Relaxed structures: Fm-3m AcH2(111) on Fm-3m Cs2ZrCl6(111)

3 cells of AcH2(111) on 1 of Cs2ZrCl6(111), with [11-2] along [10-1]; the film is strained by +0.9% and +0.9% in the plane and −0.1% along its normal. The learned potential PET-MAD placed the film on the substrate, for up to three pairs of terminations. DFT then relaxed up to 6 Å on each side of the interface, with the rest of the substrate held and the rest of the film rigid, and the same atoms of each slab alone.

The interface (12 Ac, 24 Cl, 8 Cs, 24 H and 4 Zr atoms), relaxed in r2SCAN+rVV10:
72
Lattice="7.2954 0 0 -3.6477 6.318 0 0 0 48" pbc="T T F"
Cl 1.757 1.02 6.594
Cl 5.531 1.021 6.597
Cs 0.005 4.214 6.645
Cl 3.645 4.29 6.591
Zr -0.002 0.004 7.987
Cl -1.916 5.317 9.449
Cl 1.91 5.316 9.448
Cl -0.002 2.005 9.454
Cs 3.65 2.111 9.554
Cs 0 0 12.537
Cl 3.648 0.086 12.597
Cl 1.898 3.116 12.597
Cl 5.397 3.116 12.597
Zr 3.648 2.106 14.026
Cl 1.898 1.096 15.455
Cl 5.397 1.096 15.455
Cl 3.648 4.127 15.455
Cs 0 4.212 15.515
Cs 3.648 2.106 18.493
Cl 0 2.192 18.554
Cl -1.75 5.222 18.554
Cl 1.75 5.222 18.554
Zr 0 4.212 19.983
Cl -1.75 3.202 21.411
Cl 1.75 3.202 21.411
Cl 0 6.232 21.411
Cs 0 0 21.472
Cs -0.027 4.238 24.41
Cl 5.508 0.977 24.548
Cl 1.66 1.074 24.555
Cl 3.677 4.36 24.557
Zr 7.255 0.035 26.037
Cs 3.61 2.136 26.969
Cl -0.175 2.069 27.585
Cl 1.905 5.225 27.575
Cl -1.875 5.453 27.597
H 3.569 2.18 29.878
H -0.078 4.286 30.017
H 7.215 0.073 30.104
Ac 2.333 0.035 30.633
Ac -1.251 2.183 30.632
Ac 2.329 4.322 30.629
H 4.777 0.09 31.388
H 1.152 2.178 31.389
H 4.773 4.272 31.389
H 2.347 0.08 33.113
H 5.998 2.178 33.111
H 2.355 4.292 33.111
Ac 4.781 0.079 33.959
Ac 1.139 2.188 33.958
Ac 4.785 4.288 33.958
H 7.213 0.077 34.82
H 3.566 2.183 34.82
H -0.082 4.289 34.82
H 4.789 0.079 36.541
H 1.141 2.185 36.541
H 4.789 4.291 36.541
Ac 7.221 0.082 37.309
Ac 3.573 2.188 37.309
Ac -0.075 4.294 37.309
H 2.356 0.083 38.185
H 6.003 2.189 38.185
H 2.356 4.295 38.185
H 7.207 0.088 39.871
H 3.56 2.194 39.871
H -0.088 4.3 39.871
Ac 2.35 0.088 40.673
Ac 5.997 2.194 40.673
Ac 2.35 4.3 40.673
H 4.781 0.089 41.414
H 1.133 2.195 41.414
H 4.781 4.301 41.414

The strained slab of Fm-3m AcH2(111) alone (12 Ac and 24 H atoms), relaxed in r2SCAN+rVV10:
36
Lattice="7.2954 0 0 -3.6477 6.318 0 0 0 25.6" pbc="T T F"
H 7.206 0.085 6.897
H 3.558 2.191 6.898
H -0.09 4.296 6.897
Ac 2.342 0.085 7.817
Ac 5.99 2.191 7.818
Ac 2.342 4.297 7.817
H 4.774 0.085 8.526
H 1.127 2.191 8.526
H 4.774 4.296 8.526
H 2.343 0.085 10.249
H 5.99 2.191 10.249
H 2.342 4.297 10.249
Ac 4.775 0.084 11.091
Ac 1.127 2.19 11.091
Ac 4.775 4.296 11.091
H 7.205 0.083 11.95
H 3.557 2.189 11.95
H -0.091 4.295 11.95
H 4.78 0.085 13.672
H 1.132 2.191 13.672
H 4.78 4.297 13.672
Ac 7.212 0.088 14.439
Ac 3.564 2.194 14.439
Ac -0.083 4.3 14.439
H 2.347 0.089 15.316
H 5.995 2.195 15.316
H 2.347 4.301 15.316
H 7.199 0.094 17.002
H 3.551 2.2 17.002
H -0.097 4.306 17.002
Ac 2.341 0.094 17.804
Ac 5.989 2.2 17.804
Ac 2.341 4.306 17.804
H 4.772 0.095 18.545
H 1.124 2.201 18.545
H 4.772 4.307 18.545
